Relaxed structures: YOI on WTeSe

In the stack, the two sheets are strained by up to about 3% to share a cell.

The stack (I20O20Se15Te15W15Y20), relaxed in r2SCAN+rVV10:
105
Lattice="12.3629 0 0 0.2365 12.3607 0 0 0 27.1488" pbc="T T F"
Te 5.224 0.273 7.006
Te 8.535 1.097 7.005
Te 11.848 1.921 7.004
Te 2.798 2.745 7.004
Te 6.111 3.569 7.005
Te 9.423 4.393 7.005
Te 0.372 5.217 7.003
Te 3.687 6.041 7.003
Te 6.998 6.865 7.005
Te 10.31 7.69 7.004
Te 1.26 8.513 7.002
Te 4.574 9.337 7.005
Te 7.885 10.162 7.005
Te 11.197 10.985 7.005
Te 2.147 11.81 7.002
W 0.002 0.004 8.856
W 3.317 0.827 8.854
W 6.628 1.653 8.86
W 9.942 2.476 8.858
W 0.89 3.3 8.854
W 4.204 4.124 8.858
W 7.516 4.948 8.859
W 10.829 5.772 8.857
W 1.78 6.596 8.852
W 5.09 7.42 8.859
W 8.404 8.245 8.859
W 11.716 9.068 8.856
W 2.668 9.892 8.852
W 5.979 10.716 8.86
W 9.291 11.541 8.859
Se 5.222 0.274 10.475
Se 8.537 1.096 10.47
Se 11.851 1.923 10.469
Se 2.794 2.743 10.461
Se 6.109 3.571 10.473
Se 9.425 4.391 10.47
Se 0.376 5.221 10.462
Se 3.681 6.038 10.468
Se 6.997 6.867 10.471
Se 10.312 7.686 10.472
Se 1.262 8.515 10.455
Se 4.572 9.337 10.473
Se 7.885 10.161 10.47
Se 11.199 10.985 10.473
Se 2.145 11.809 10.455
I 10.828 0.786 14.155
I 7.144 2.023 14.155
I 3.465 3.265 14.164
I 12.134 4.491 14.162
I 8.452 5.733 14.155
I 4.77 6.971 14.156
I 1.08 8.201 14.169
I 9.759 9.442 14.154
I 6.075 10.677 14.154
I 2.392 11.914 14.17
Y 4.649 0.788 16.06
Y 0.963 2.024 16.06
Y 9.641 3.26 16.059
Y 5.956 4.496 16.059
Y 2.271 5.732 16.06
Y 10.948 6.968 16.06
Y 7.263 8.204 16.059
Y 3.579 9.44 16.06
Y 12.255 10.677 16.06
Y 8.57 11.913 16.059
O 0.31 0.17 17.15
O 8.988 1.406 17.15
O 1.617 3.878 17.149
O 10.294 5.114 17.15
O 6.61 6.35 17.15
O 2.925 7.587 17.15
O 11.602 8.823 17.15
O 7.916 10.058 17.149
O 4.231 11.294 17.15
O 6.491 0.17 17.159
O 2.806 1.407 17.16
O 5.303 2.642 17.15
O 11.484 2.642 17.16
O 7.798 3.878 17.159
O 4.113 5.115 17.16
O 0.428 6.349 17.16
O 9.106 7.587 17.159
O 5.421 8.823 17.159
O 1.735 10.058 17.16
O 10.412 11.294 17.159
Y 10.83 0.788 18.246
Y 7.145 2.024 18.246
Y 3.46 3.26 18.246
Y 12.137 4.496 18.246
Y 8.452 5.732 18.246
Y 4.767 6.968 18.246
Y 1.082 8.204 18.245
Y 9.759 9.441 18.246
Y 6.074 10.677 18.246
Y 2.389 11.913 18.245
I 4.649 0.788 20.151
I 0.964 2.024 20.152
I 9.642 3.26 20.151
I 5.956 4.496 20.151
I 2.271 5.732 20.151
I 10.949 6.968 20.151
I 7.263 8.204 20.152
I 3.578 9.441 20.151
I 12.256 10.676 20.151
I 8.571 11.913 20.151
